Relaxed structures: MgAg2GeS4

In MgAg2GeS4, one S atom in 16 was replaced by P or Se. All runs used one cell of 32 atoms, in which the atoms and the lattice relaxed.

MgAg2GeS4 (I-4), relaxed in HSEsol:
{"group": "I-4", "cell": {"a": 5.678, "c": 10.812}, "sites": [["Ag", "2a", 0, 0, 0], ["Ag", "2c", 0, 0.5, 0.25], ["Ge", "2d", 0, 0.5, 0.75], ["Mg", "2b", 0, 0, 0.5], ["S", "8g", 0.2192, 0.2691, 0.6318]]}

P substituting for S in MgAg2GeS4 (I-4), 1 in 16, spin-polarized, relaxed in HSE06:
32
Lattice="5.7283 5.8135 0.0427 5.7305 -5.8155 0.0587 5.6307 0.0146 -10.8107" pbc="T T T"
Mg 8.499 -2.879 -10.778
Ag 11.344 -0.009 -10.703
S 6.919 -1.613 -9.382
S 10.034 -4.129 -9.331
S 12.722 -1.641 -9.311
S 10.04 1.7 -9.332
Ge 11.382 -2.899 -8.054
Ag 8.516 -0.018 -8.108
Ag 14.268 -0.009 -7.992
Ge 11.354 2.942 -8.038
S 10.125 -1.567 -6.793
S 6.877 1.56 -6.833
S 12.627 1.628 -6.779
S 10.098 4.231 -6.699
Mg 5.679 -0.012 -5.377
Mg 11.349 0.064 -5.431
Ag 8.564 -2.961 -5.303
Ag 8.397 2.885 -5.244
P 7.178 4.606 -3.992
S 7.254 -1.234 -3.935
S 4.191 1.258 -3.931
S 9.882 1.292 -3.912
Ag 5.899 2.866 -2.795
Ge 2.835 -0.006 -2.671
Ge 8.602 -0.014 -2.652
Ag 5.733 -2.912 -2.618
S 9.9 -1.376 -1.443
S 4.1 -1.316 -1.36
S 7.363 -4.452 -1.316
S 7.388 1.29 -1.316
Mg 2.91 2.927 -0.009
Ag 11.402 0.002 0.086

P substituting for S in MgAg2GeS4 (I-4), 1 in 16, spin-polarized, relaxed in PBEsol:
32
Lattice="5.6339 5.6705 0.0288 5.6208 -5.6574 0.032 5.5696 0.0096 -10.9117" pbc="T T T"
Ag 11.202 0.024 -10.852
S 6.849 -1.52 -9.494
S 9.872 -4.088 -9.431
S 12.529 -1.531 -9.431
S 9.901 1.598 -9.442
Ge 11.203 -2.815 -8.159
Ag 8.387 0.004 -8.206
Ag 14.023 0.006 -8.096
Ge 11.207 2.872 -8.143
S 9.908 -1.508 -6.889
S 6.846 1.51 -6.899
S 12.489 1.577 -6.848
S 9.919 4.151 -6.806
Mg 11.187 0.037 -5.486
Ag 8.447 -2.871 -5.391
Mg 5.589 0.006 -5.425
Ag 8.332 2.826 -5.371
S 7.132 -1.262 -4
S 4.116 1.267 -3.961
S 9.748 1.326 -3.974
P 7.053 4.349 -4.026
Ag 5.635 -2.822 -2.655
Ge 2.759 -0.055 -2.727
Ge 8.45 0.005 -2.718
Ag 5.705 2.813 -2.748
S 7.18 -4.33 -1.373
S 4.1 -1.286 -1.385
S 9.754 -1.309 -1.444
S 7.207 1.297 -1.375
Mg 2.831 -2.81 0.015
Ag 11.213 0.046 0.045
Mg 2.843 2.847 -0.009

P substituting for S in MgAg2GeS4 (I-4), 1 in 16, spin-polarized, relaxed in r2SCAN:
32
Lattice="5.7087 5.7927 0.0418 5.7084 -5.7923 0.0578 5.6116 0.0158 -10.7815" pbc="T T T"
Ag 11.298 -0.009 -10.673
S 6.896 -1.588 -9.365
S 9.99 -4.117 -9.304
S 12.682 -1.615 -9.287
S 10.005 1.687 -9.312
Ag 8.494 -0.019 -8.096
Ge 11.342 -2.882 -8.031
Ag 14.225 -0.008 -7.968
Ge 11.32 2.936 -8.019
S 10.074 -1.556 -6.771
S 6.87 1.548 -6.819
S 12.599 1.621 -6.762
S 10.054 4.22 -6.677
Mg 5.659 -0.006 -5.359
Mg 11.314 0.064 -5.416
Ag 8.541 -2.966 -5.285
Ag 8.365 2.883 -5.235
P 7.153 4.57 -3.987
S 7.228 -1.243 -3.934
S 4.185 1.267 -3.905
S 9.852 1.306 -3.904
Ag 5.873 2.882 -2.779
Ge 2.817 -0.02 -2.67
Ge 8.566 -0.009 -2.653
Ag 5.721 -2.903 -2.606
S 9.868 -1.369 -1.436
S 4.101 -1.319 -1.358
S 7.321 -4.442 -1.308
S 7.342 1.289 -1.315
Mg 2.855 -2.882 0.028
Mg 2.894 2.914 -0.011
Ag 11.341 0.011 0.089

P substituting for S in MgAg2GeS4 (I-4), 1 in 16, spin-polarized, relaxed in HSEsol:
32
Lattice="5.6244 5.7348 0.0489 5.6241 -5.7344 0.063 5.517 0.0139 -10.7604" pbc="T T T"
Mg 8.326 -2.837 -10.728
Ag 11.124 -0.014 -10.64
S 9.83 -4.091 -9.279
S 6.775 -1.56 -9.337
S 12.488 -1.593 -9.258
S 9.846 1.656 -9.282
Ag 8.361 -0.027 -8.072
Ge 11.168 -2.862 -8.011
Ge 11.135 2.905 -7.989
Ag 14.005 -0.015 -7.939
S 9.907 -1.548 -6.756
S 6.769 1.525 -6.806
S 12.42 1.612 -6.744
S 9.868 4.162 -6.648
Mg 5.565 -0.018 -5.351
Mg 11.13 0.073 -5.411
Ag 8.402 -2.924 -5.267
Ag 8.209 2.833 -5.2
P 7.039 4.548 -3.971
S 7.116 -1.24 -3.91
S 4.119 1.269 -3.903
S 9.702 1.306 -3.885
Ag 5.812 2.821 -2.783
Ge 2.778 0 -2.654
Ag 5.624 -2.872 -2.603
Ge 8.448 -0.015 -2.637
S 9.761 -1.361 -1.445
S 4.046 -1.295 -1.353
S 7.2 -4.382 -1.299
S 7.23 1.268 -1.304
Mg 2.869 2.894 -0.014
Ag 11.178 0.01 0.1

Se substituting for S in MgAg2GeS4 (I-4), 1 in 16, relaxed in HSE06:
32
Lattice="5.8007 5.7892 0.007 5.7933 -5.7818 0.004 5.7863 0.001 -10.8686" pbc="T T T"
Mg 14.476 -2.873 -10.838
Ag 11.598 0.013 -10.835
S 7.128 -1.637 -9.462
S 10.246 -4.128 -9.44
S 12.919 -1.64 -9.405
S 10.258 1.673 -9.43
Ag 8.685 0.013 -8.173
Ge 11.601 2.92 -8.163
Ge 11.571 -2.889 -8.149
Ag 14.487 0.023 -8.135
S 10.305 -1.566 -6.878
S 7.012 1.542 -6.88
S 12.825 1.583 -6.869
S 10.36 4.244 -6.874
Mg 11.52 0.041 -5.491
Ag 8.768 2.795 -5.529
Ag 8.677 -2.905 -5.416
Mg 5.79 -0.001 -5.418
S 7.362 -1.231 -3.992
S 4.237 1.25 -3.991
S 10.04 1.251 -3.965
Se 7.341 4.471 -4.041
Ag 5.804 -2.881 -2.694
Ge 2.919 0.013 -2.689
Ge 8.69 0.006 -2.699
Ag 5.736 2.851 -2.641
S 7.464 -4.431 -1.409
S 4.167 -1.313 -1.403
S 9.924 -1.315 -1.395
S 7.46 1.335 -1.402
Ag 5.798 -5.765 -0.011
Mg 2.91 -2.885 -0.006

Se substituting for S in MgAg2GeS4 (I-4), 1 in 16, relaxed in PBEsol:
32
Lattice="5.6778 5.6691 0.0037 5.6671 -5.6584 0.0026 5.6665 0.0043 -10.9347" pbc="T T T"
Mg 14.166 -2.81 -10.908
Ag 11.355 0.01 -10.905
S 10.017 -4.094 -9.501
S 6.992 -1.535 -9.52
S 12.656 -1.543 -9.463
S 10.037 1.583 -9.494
Ge 11.323 -2.822 -8.2
Ag 8.509 0.027 -8.22
Ag 14.179 0.033 -8.19
Ge 11.36 2.867 -8.219
S 10.023 -1.52 -6.919
S 6.912 1.494 -6.92
S 12.614 1.548 -6.913
S 10.077 4.165 -6.921
Ag 8.605 2.7 -5.577
Ag 8.495 -2.842 -5.454
Mg 11.27 0.054 -5.53
Mg 5.656 -0.003 -5.449
Se 7.181 4.315 -4.088
S 7.199 -1.26 -4.023
S 4.153 1.285 -4.015
S 9.848 1.288 -3.979
Ag 5.683 -2.799 -2.705
Ge 2.845 0.014 -2.715
Ge 8.506 0.008 -2.717
Ag 5.611 2.793 -2.644
S 7.238 -4.322 -1.423
S 4.129 -1.288 -1.414
S 9.77 -1.291 -1.398
S 7.24 1.315 -1.41
Ag 5.676 -5.638 -0.009
Mg 2.846 -2.82 -0.009

Se substituting for S in MgAg2GeS4 (I-4), 1 in 16, relaxed in r2SCAN:
32
Lattice="5.7846 5.7677 0.0031 5.7767 -5.7598 0.0081 5.7698 0.0088 -10.8305" pbc="T T T"
Mg 14.429 -2.857 -10.798
Ag 11.571 0.013 -10.797
S 10.213 -4.117 -9.412
S 7.114 -1.607 -9.423
S 12.886 -1.613 -9.366
S 10.229 1.662 -9.407
Ge 11.532 -2.868 -8.118
Ag 8.665 0.037 -8.14
Ag 14.447 0.041 -8.106
Ge 11.568 2.919 -8.137
S 10.254 -1.549 -6.851
S 6.99 1.536 -6.855
S 10.311 4.238 -6.853
S 12.795 1.58 -6.843
Mg 11.489 0.04 -5.467
Ag 8.762 2.75 -5.533
Ag 8.655 -2.901 -5.397
Mg 5.767 0 -5.395
S 7.343 -1.235 -3.985
S 4.23 1.264 -3.974
Se 7.33 4.435 -4.047
S 10.024 1.262 -3.943
Ag 5.794 -2.854 -2.679
Ge 2.907 0.014 -2.684
Ge 8.665 0.01 -2.688
Ag 5.72 2.853 -2.62
S 7.424 -4.411 -1.403
S 4.165 -1.308 -1.395
S 9.902 -1.31 -1.382
S 7.422 1.335 -1.396
Ag 5.786 -5.749 -0.007
Mg 2.899 -2.871 -0.004

Se substituting for S in MgAg2GeS4 (I-4), 1 in 16, relaxed in HSEsol:
32
Lattice="5.7043 5.6944 0.0057 5.6952 -5.6854 0.003 5.6913 0.0021 -10.8384" pbc="T T T"
Mg 14.233 -2.825 -10.81
Ag 11.405 0.012 -10.807
S 10.073 -4.083 -9.412
S 7.014 -1.582 -9.434
S 12.706 -1.586 -9.377
S 10.088 1.621 -9.403
Ag 8.544 0.017 -8.151
Ge 11.378 -2.839 -8.126
Ag 14.244 0.026 -8.116
Ge 11.411 2.875 -8.143
S 10.107 -1.537 -6.861
S 6.918 1.512 -6.863
S 12.639 1.559 -6.854
S 10.161 4.177 -6.86
Mg 11.326 0.046 -5.478
Ag 8.628 2.741 -5.517
Ag 8.534 -2.855 -5.402
Mg 5.69 -0.002 -5.403
S 7.238 -1.235 -3.98
S 4.167 1.255 -3.978
Se 7.217 4.374 -4.034
S 9.878 1.257 -3.949
Ag 5.707 -2.828 -2.688
Ge 2.866 0.013 -2.685
Ge 8.546 0.007 -2.692
Ag 5.64 2.803 -2.628
S 7.311 -4.353 -1.411
S 4.121 -1.292 -1.404
S 9.783 -1.293 -1.393
S 7.309 1.314 -1.401
Ag 5.701 -5.667 -0.01
Mg 2.861 -2.836 -0.008
